Relaxed crystal structures

ZnRh2SnO6 (P-3m1), relaxed in r2SCAN+rVV10:
{"group": "P-3m1", "cell": {"a": 3.081, "c": 13.59}, "sites": [["Zn", "1a", 0, 0, 0], ["Rh", "2d", "1/3", "2/3", 0.1831], ["Sn", "1b", 0, 0, 0.5], ["O", "2c", 0, 0, 0.251], ["O", "2d", "1/3", "2/3", 0.4238], ["O", "2d", "1/3", "2/3", 0.914]]}

ZnRh2SnO6 (R3), relaxed in r2SCAN+rVV10:
{"group": "R3", "cell": {"a": 5.214, "c": 13.882}, "sites": [["Rh", "3a", 0, 0, 0.155], ["Rh", "3a", 0, 0, 0.8426], ["Zn", "3a", 0, 0, 0.3676], ["Sn", "3a", 0, 0, 0.6403], ["O", "9b", 0.3059, 0.0075, 0.2475], ["O", "9b", 0.6966, -0.0095, 0.7485]]}

ZnRh2SnO6 (C2/m), relaxed in r2SCAN+rVV10:
{"group": "C2/m", "cell": {"a": 10.441, "b": 6.082, "c": 14.778, "beta": 103.9}, "sites": [["Rh", "2b", 0, 0.5, 0], ["Sn", "4e", 0.25, 0.25, 0], ["O", "4i", 0.197, 0, 0.0775], ["O", "8j", 0.9403, 0.2562, 0.0759], ["O", "4i", 0.6908, 0, 0.076], ["Sn", "4i", 0.0475, 0, 0.1465], ["Zn", "4i", 0.7353, 0, 0.2184], ["O", "4i", 0.9285, 0, 0.2455], ["O", "8j", 0.1561, 0.2256, 0.2456], ["O", "4i", 0.4185, 0, 0.2596], ["Rh", "4i", 0.2766, 0, 0.3294], ["Rh", "8j", 0.0244, 0.252, 0.3291], ["O", "4i", 0.1332, 0, 0.4046], ["O", "4i", 0.623, 0, 0.4109], ["O", "8j", 0.393, 0.2295, 0.4117], ["Zn", "4i", 0.8201, 0, 0.4594], ["Rh", "2d", 0, 0.5, 0.5]]}

ZnRh2SnO6 (Cm), relaxed in r2SCAN+rVV10:
{"group": "Cm", "cell": {"a": 10.508, "b": 6.108, "c": 14.49, "beta": 104.02}, "sites": [["Sn", "2a", 0, 0, 0], ["O", "2a", 0.191, 0, 0.0883], ["O", "4b", 0.953, 0.2478, 0.0879], ["O", "2a", 0.6925, 0, 0.0873], ["Rh", "2a", 0.5577, 0, 0.1628], ["Sn", "4b", 0.3041, 0.2493, 0.1511], ["O", "2a", 0.4112, 0, 0.2375], ["O", "2a", 0.9047, 0, 0.2465], ["O", "4b", 0.6763, 0.2297, 0.2457], ["Zn", "2a", 0.1005, 0, 0.2903], ["Rh", "2a", 0.7809, 0, 0.3354], ["Zn", "2a", 0.4628, 0, 0.3828], ["O", "2a", 0.6565, 0, 0.4246], ["O", "4b", 0.8869, 0.2305, 0.4243], ["O", "2a", 0.1464, 0, 0.431], ["Rh", "2a", 0.0043, 0, 0.5073], ["Rh", "4b", 0.2545, 0.2499, 0.5073], ["O", "2a", 0.8626, 0, 0.5826], ["O", "2a", 0.3526, 0, 0.5883], ["O", "4b", 0.121, 0.2301, 0.589], ["Zn", "2a", 0.5484, 0, 0.6356], ["Rh", "2a", 0.2288, 0, 0.6788], ["Zn", "2a", 0.9112, 0, 0.7262], ["O", "2a", 0.1061, 0, 0.7678], ["O", "4b", 0.3363, 0.2285, 0.7672], ["O", "2a", 0.5925, 0, 0.7755], ["Sn", "2a", 0.4596, 0, 0.862], ["Rh", "4b", 0.7051, 0.252, 0.8517], ["O", "2a", 0.3065, 0, 0.9238], ["O", "2a", 0.8083, 0, 0.9264], ["O", "4b", 0.0644, 0.2445, 0.927]]}

ZnRh2SnO6 (Cm), relaxed in r2SCAN+rVV10:
{"group": "Cm", "cell": {"a": 10.513, "b": 6.092, "c": 28.437, "beta": 97.08}, "sites": [["Sn", "2a", 0.5, 0, 0], ["Sn", "4b", 0.2486, 0.2513, -0.0028], ["O", "2a", 0.68, 0, 0.0354], ["O", "2a", 0.1837, 0, 0.0393], ["O", "4b", 0.9268, 0.2529, 0.0393], ["Sn", "2a", 0.0253, 0, 0.0747], ["O", "2a", 0.3776, 0, 0.1195], ["O", "2a", 0.8775, 0, 0.1188], ["O", "4b", 0.1176, 0.2457, 0.1195], ["Rh", "2a", 0.5503, 0, 0.1566], ["Sn", "4b", 0.2979, 0.2506, 0.1513], ["O", "2a", 0.734, 0, 0.1942], ["O", "2a", 0.2458, 0, 0.199], ["O", "4b", 0.4736, 0.2302, 0.1981], ["Zn", "2a", 0.072, 0, 0.2206], ["Rh", "2a", 0.4143, 0, 0.243], ["Zn", "2a", 0.7559, 0, 0.2667], ["O", "2a", 0.5833, 0, 0.2873], ["O", "4b", 0.3532, 0.2307, 0.2874], ["O", "2a", 0.0971, 0, 0.2907], ["Rh", "2a", 0.277, 0, 0.3288], ["Rh", "4b", 0.0271, 0.2499, 0.3288], ["O", "2a", 0.4564, 0, 0.3662], ["O", "2a", 0.9702, 0, 0.3694], ["O", "4b", 0.2012, 0.2306, 0.3695], ["Zn", "2a", 0.7984, 0, 0.393], ["Rh", "2a", 0.139, 0, 0.4145], ["Zn", "2a", 0.4802, 0, 0.4373], ["O", "2a", 0.3074, 0, 0.4589], ["O", "4b", 0.0768, 0.2301, 0.4587], ["O", "2a", 0.8213, 0, 0.4624], ["Rh", "2a", 0.001, 0, 0.5003], ["Rh", "4b", 0.2508, 0.2499, 0.5003], ["O", "2a", 0.1803, 0, 0.5377], ["O", "2a", 0.6938, 0, 0.5409], ["O", "4b", 0.9248, 0.2305, 0.5411], ["Zn", "2a", 0.522, 0, 0.5644], ["Rh", "2a", 0.8627, 0, 0.586], ["Zn", "2a", 0.2037, 0, 0.6089], ["O", "2a", 0.031, 0, 0.6305], ["O", "4b", 0.8003, 0.23, 0.6302], ["O", "2a", 0.5447, 0, 0.6339], ["Rh", "2a", 0.7245, 0, 0.6718], ["Rh", "4b", 0.9742, 0.2498, 0.6718], ["O", "2a", 0.9036, 0, 0.7093], ["O", "2a", 0.4166, 0, 0.7123], ["O", "4b", 0.6484, 0.2301, 0.7125], ["Zn", "2a", 0.2445, 0, 0.7358], ["Rh", "2a", 0.5856, 0, 0.7574], ["Zn", "2a", 0.9261, 0, 0.781], ["O", "2a", 0.7527, 0, 0.8019], ["O", "4b", 0.522, 0.2288, 0.8013], ["O", "2a", 0.2695, 0, 0.8054], ["Sn", "2a", 0.4452, 0, 0.8482], ["Rh", "4b", 0.6946, 0.2484, 0.8437], ["O", "2a", 0.6287, 0, 0.8793], ["O", "2a", 0.1269, 0, 0.8804], ["O", "4b", 0.8731, 0.2463, 0.8816], ["Sn", "2a", 0.9731, 0, 0.9182], ["O", "2a", 0.3223, 0, 0.9634], ["O", "2a", 0.8227, 0, 0.961], ["O", "4b", 0.0682, 0.2497, 0.9611]]}

ZnRh2SnO6 (Cm), relaxed in r2SCAN+rVV10:
{"group": "Cm", "cell": {"a": 10.097, "b": 6.207, "c": 29.072, "beta": 97.02}, "sites": [["Rh", "2a", 0.5, 0, 0], ["Rh", "4b", 0.2494, 0.2532, -0.0054], ["O", "2a", 0.6864, 0, 0.0334], ["O", "2a", 0.1816, 0, 0.0325], ["O", "4b", 0.4193, 0.2242, 0.0383], ["Zn", "2a", 0.0119, 0, 0.0587], ["Rh", "2a", 0.3488, 0, 0.0805], ["Zn", "2a", 0.6959, 0, 0.103], ["O", "2a", 0.5197, 0, 0.1259], ["O", "4b", 0.2829, 0.2256, 0.1233], ["O", "2a", 0.0259, 0, 0.1272], ["Rh", "2a", 0.2104, 0, 0.1654], ["Rh", "4b", 0.9606, 0.2502, 0.1652], ["O", "2a", 0.395, 0, 0.2025], ["O", "2a", 0.9008, 0, 0.2037], ["O", "4b", 0.1373, 0.2266, 0.2065], ["Zn", "2a", 0.7281, 0, 0.2292], ["Rh", "2a", 0.0711, 0, 0.2499], ["Zn", "2a", 0.4155, 0, 0.272], ["O", "2a", 0.2409, 0, 0.2955], ["O", "4b", 0.0049, 0.2262, 0.2928], ["O", "2a", 0.7474, 0, 0.2971], ["Rh", "2a", 0.9323, 0, 0.3349], ["Rh", "4b", 0.6822, 0.2502, 0.3348], ["O", "2a", 0.1166, 0, 0.3721], ["O", "2a", 0.6228, 0, 0.3734], ["O", "4b", 0.8592, 0.2267, 0.3761], ["Zn", "2a", 0.4501, 0, 0.3989], ["Rh", "2a", 0.7933, 0, 0.4195], ["Zn", "2a", 0.1381, 0, 0.4417], ["O", "2a", 0.9631, 0, 0.4649], ["O", "4b", 0.7279, 0.2269, 0.4624], ["O", "2a", 0.4703, 0, 0.4668], ["Rh", "2a", 0.6552, 0, 0.5045], ["Rh", "4b", 0.4058, 0.2504, 0.5045], ["O", "2a", 0.8387, 0, 0.5408], ["O", "2a", 0.3497, 0, 0.5441], ["O", "4b", 0.5833, 0.2289, 0.5457], ["Zn", "2a", 0.1769, 0, 0.5704], ["Rh", "2a", 0.5189, 0, 0.5896], ["Zn", "2a", 0.8728, 0, 0.6091], ["O", "2a", 0.6948, 0, 0.6355], ["O", "4b", 0.4616, 0.2368, 0.6298], ["O", "2a", 0.2004, 0, 0.6384], ["Sn", "4b", 0.1303, 0.2456, 0.675], ["O", "2a", 0.5668, 0, 0.713], ["O", "2a", 0.0561, 0, 0.7122], ["O", "4b", 0.3097, 0.2495, 0.7203], ["Sn", "2a", 0.908, 0, 0.7548], ["Sn", "2a", 0.4137, 0, 0.7528], ["O", "2a", 0.2699, 0, 0.802], ["O", "2a", 0.7632, 0, 0.8003], ["O", "4b", 0.5076, 0.2506, 0.7909], ["Sn", "4b", 0.1864, 0.2487, 0.8335], ["O", "2a", 0.6146, 0, 0.8687], ["O", "2a", 0.1157, 0, 0.8727], ["O", "4b", 0.3644, 0.2614, 0.88], ["Sn", "2a", 0.9678, 0, 0.9186], ["Sn", "2a", 0.4597, 0, 0.9056], ["O", "2a", 0.3218, 0, 0.9595], ["O", "2a", 0.8294, 0, 0.9635], ["O", "4b", 0.0625, 0.2712, 0.9525]]}

ZnRh2SnO6 (C2/m), relaxed in r2SCAN+rVV10:
{"group": "C2/m", "cell": {"a": 10.491, "b": 6.068, "c": 14.336, "beta": 90.45}, "sites": [["Rh", "2b", 0, 0.5, 0], ["Rh", "4e", 0.25, 0.25, 0], ["O", "4i", 0.6678, 0, 0.0696], ["O", "4i", 0.1836, 0, 0.0836], ["O", "8j", 0.4094, 0.2267, 0.0847], ["Zn", "4i", 0.003, 0, 0.1153], ["Sn", "4i", 0.3337, 0, 0.1833], ["O", "4i", -0.0016, 0, 0.2554], ["O", "4i", 0.5, 0, 0.2574], ["O", "8j", 0.2441, 0.2473, 0.2551], ["Sn", "4i", 0.825, 0, 0.3224], ["Rh", "8j", 0.0792, 0.2495, 0.3296], ["O", "4i", 0.6629, 0, 0.4063], ["O", "4i", 0.152, 0, 0.4118], ["O", "8j", 0.9199, 0.2269, 0.4122], ["Zn", "4i", 0.3328, 0, 0.4532], ["Rh", "2c", 0, 0, 0.5]]}

ZnRh2SnO6 (P21), relaxed in r2SCAN+rVV10:
{"group": "P2_1", "cell": {"a": 10.535, "b": 6.077, "c": 14.511, "beta": 103.98}, "sites": [["Sn", "2a", 0.7495, 0, 0.0043], ["O", "2a", 0.9424, -0.0033, 0.0801], ["O", "2a", 0.4394, 0.5107, 0.0814], ["O", "2a", 0.7002, 0.257, 0.0809], ["O", "2a", 0.692, 0.7522, 0.082], ["O", "2a", 0.1898, 0.7407, 0.0789], ["O", "2a", 0.1974, 0.2576, 0.0808], ["O", "2a", 0.4483, -0.0014, 0.0804], ["O", "2a", 0.9401, 0.5171, 0.0832], ["Sn", "2a", 0.2979, 0.9911, 0.1441], ["Rh", "2a", 0.8031, 0.5104, 0.1562], ["Sn", "2a", 0.0448, 0.255, 0.1442], ["Rh", "2a", 0.0504, 0.7516, 0.1559], ["Sn", "2a", 0.552, 0.2611, 0.1447], ["Rh", "2a", 0.5534, 0.7562, 0.156], ["O", "2a", 0.1622, 0.0102, 0.2299], ["O", "2a", 0.6593, 0.5022, 0.2326], ["O", "2a", 0.6495, 0.0069, 0.2392], ["O", "2a", 0.1489, 0.5016, 0.239], ["O", "2a", 0.4195, 0.2297, 0.2385], ["O", "2a", 0.4193, 0.7738, 0.2401], ["O", "2a", 0.9202, 0.7381, 0.2399], ["O", "2a", 0.9206, 0.2758, 0.24], ["Zn", "2a", 0.8436, 0.0058, 0.2827], ["Zn", "2a", 0.3441, 0.5007, 0.2824], ["Rh", "2a", 0.5265, 0.0042, 0.3283], ["Rh", "2a", 0.0258, 0.5066, 0.3284], ["Zn", "2a", 0.2078, 0.0054, 0.3732], ["Zn", "2a", 0.7081, 0.5059, 0.3734], ["O", "2a", 0.4023, 0.0037, 0.4176], ["O", "2a", 0.9022, 0.5075, 0.418], ["O", "2a", 0.633, 0.2347, 0.4178], ["O", "2a", 0.6333, 0.7747, 0.4185], ["O", "2a", 0.1327, 0.7377, 0.4177], ["O", "2a", 0.1325, 0.2748, 0.4172], ["O", "2a", 0.8911, 0.0066, 0.4245], ["O", "2a", 0.3916, 0.5039, 0.4239], ["Rh", "2a", 0.7502, 0.0055, 0.5005], ["Rh", "2a", -0.0001, 0.2568, 0.4998], ["Rh", "2a", 0.4999, 0.2541, 0.4999]]}

ZnRh2SnO6 (C2/m), relaxed in r2SCAN+rVV10:
{"group": "C2/m", "cell": {"a": 10.575, "b": 6.024, "c": 15.012, "beta": 90.31}, "sites": [["Rh", "2b", 0, 0.5, 0], ["Rh", "4e", 0.25, 0.25, 0], ["O", "4i", 0.6661, 0, 0.0663], ["O", "4i", 0.1807, 0, 0.082], ["O", "8j", 0.411, 0.2324, 0.0799], ["Zn", "4i", 0.001, 0, 0.1243], ["Sn", "4i", 0.3372, 0, 0.1682], ["O", "4i", -0.0046, 0, 0.2612], ["O", "4i", 0.4818, 0, 0.2611], ["O", "8j", 0.2597, 0.2297, 0.2577], ["Sn", "4i", 0.1651, 0, 0.332], ["Rh", "8j", 0.4146, 0.2478, 0.336], ["O", "4i", 0.3325, 0, 0.4106], ["O", "4i", 0.8469, 0, 0.4168], ["O", "8j", 0.077, 0.2292, 0.4155], ["Zn", "4i", 0.6682, 0, 0.4554], ["Rh", "2c", 0, 0, 0.5]]}

ZnRh2SnO6 (P2/c), relaxed in r2SCAN+rVV10:
{"group": "P2/c", "cell": {"a": 14.766, "b": 6.043, "c": 10.502, "beta": 103.57}, "sites": [["Rh", "2a", 0, 0, 0], ["Sn", "2c", 0, 0.5, 0], ["Sn", "2e", 0, 0.7633, 0.25], ["O", "4g", 0.0758, 0.7493, 0.9458], ["O", "4g", 0.0773, 0.0007, 0.6885], ["O", "4g", 0.0764, 0.4884, 0.6915], ["O", "4g", 0.0761, 0.7539, 0.4427], ["Sn", "4g", 0.1466, 0.7482, 0.7996], ["Zn", "4g", 0.2185, 0.7534, 0.4914], ["O", "4g", 0.2458, 0.7484, 0.6819], ["O", "4g", 0.2457, 0.9756, 0.9076], ["O", "4g", 0.2455, 0.5216, 0.9085], ["O", "4g", 0.2597, 0.7506, 0.1706], ["Rh", "4g", 0.3291, 0.7494, 0.0283], ["Rh", "4g", 0.3293, 0.0011, 0.7762], ["Rh", "4g", 0.3293, 0.497, 0.7766], ["O", "4g", 0.4046, 0.7491, 0.8856], ["O", "4g", 0.4117, 0.751, 0.3741], ["O", "4g", 0.4113, 0.9801, 0.1439], ["O", "4g", 0.4114, 0.5201, 0.1445], ["Zn", "4g", 0.4595, 0.7499, 0.5698], ["Rh", "2f", 0.5, 0.7504, 0.25]]}

ZnRh2SnO6 (Cm), no spin, relaxed in r2SCAN+rVV10:
{"group": "Cm", "cell": {"a": 10.16, "b": 6.19, "c": 14.774, "beta": 103.2}, "sites": [["Rh", "2a", 0.5, 0, 0], ["Rh", "4b", 0.7435, 0.2529, 0.9858], ["O", "2a", 0.3462, 0, 0.0658], ["O", "2a", 0.8503, 0, 0.0633], ["O", "4b", 0.6205, 0.2253, 0.0759], ["Zn", "2a", 0.0466, 0, 0.1129], ["Rh", "2a", 0.7331, 0, 0.159], ["Zn", "2a", 0.4085, 0, 0.2026], ["O", "2a", 0.6088, 0, 0.2509], ["O", "4b", 0.8419, 0.226, 0.2461], ["O", "2a", 0.1027, 0, 0.2538], ["Rh", "2a", 0.9571, 0, 0.3289], ["Rh", "4b", 0.2074, 0.2504, 0.3288], ["O", "2a", 0.8114, 0, 0.4036], ["O", "2a", 0.3098, 0, 0.4089], ["O", "4b", 0.0725, 0.2251, 0.4126], ["Zn", "2a", 0.5113, 0, 0.4631], ["Sn", "2a", 0.191, 0, 0.5064], ["Zn", "2a", 0.8481, 0, 0.5441], ["O", "2a", 0.0461, 0, 0.59], ["O", "4b", 0.2665, 0.2501, 0.5851], ["O", "2a", 0.5402, 0, 0.5982], ["Sn", "4b", 0.6422, 0.243, 0.6803], ["O", "2a", 0.2436, 0, 0.7464], ["O", "2a", 0.751, 0, 0.7558], ["O", "4b", 0.4953, 0.2591, 0.753], ["Sn", "2a", 0.9494, 0, 0.8365], ["Rh", "2a", 0.4363, 0, 0.8181], ["O", "2a", 0.6305, 0, 0.917], ["O", "2a", 0.1321, 0, 0.9255], ["O", "4b", 0.8906, 0.2705, 0.9073]]}

ZnRh2SnO6 (Pca21), relaxed in r2SCAN+rVV10:
{"group": "Pca2_1", "cell": {"a": 5.165, "b": 30.439, "c": 5.396}, "sites": [["Zn", "4a", 0.0018, 0.2354, 0], ["Zn", "4a", 0.0104, 0.0265, 0.4586], ["Rh", "4a", 0.0007, 0.4154, 0.5993], ["Rh", "4a", 0.0002, 0.4659, 0.038], ["Rh", "4a", 0.0004, 0.7034, 0.0309], ["Rh", "4a", 0.0011, 0.6528, 0.5983], ["Sn", "4a", 0.0004, 0.089, 0.9018], ["Sn", "4a", 0.0038, 0.8267, 0.045], ["O", "4a", 0.1383, 0.2348, 0.6408], ["O", "4a", 0.1419, 0.6421, 0.9564], ["O", "4a", 0.1445, 0.4046, 0.9541], ["O", "4a", 0.144, 0.4766, 0.6824], ["O", "4a", 0.1471, 0.7135, 0.6835], ["O", "4a", 0.151, 0.9714, 0.3163], ["O", "4a", 0.1678, 0.1513, 0.8749], ["O", "4a", 0.1665, 0.8888, 0.0701], ["O", "4a", 0.1845, 0.803, 0.7465], ["O", "4a", 0.1967, 0.0634, 0.189], ["O", "4a", 0.1971, 0.3208, 0.817], ["O", "4a", 0.1988, 0.5594, 0.8187]]}

Rh2O3 (Pbcn), no spin, relaxed in r2SCAN+rVV10:
{"group": "Pbcn", "cell": {"a": 7.239, "b": 5.17, "c": 5.376}, "sites": [["Rh", "8d", 0.1065, 0.7498, 0.0307], ["O", "8d", 0.8486, 0.6061, 0.1132], ["O", "4c", 0, 0.0509, 0.25]]}

ZnO (P63mc), no spin, relaxed in r2SCAN+rVV10:
{"group": "P6_3mc", "cell": {"a": 3.225, "c": 5.195}, "sites": [["Zn", "2b", "1/3", "2/3", 0], ["O", "2b", "1/3", "2/3", 0.3796]]}
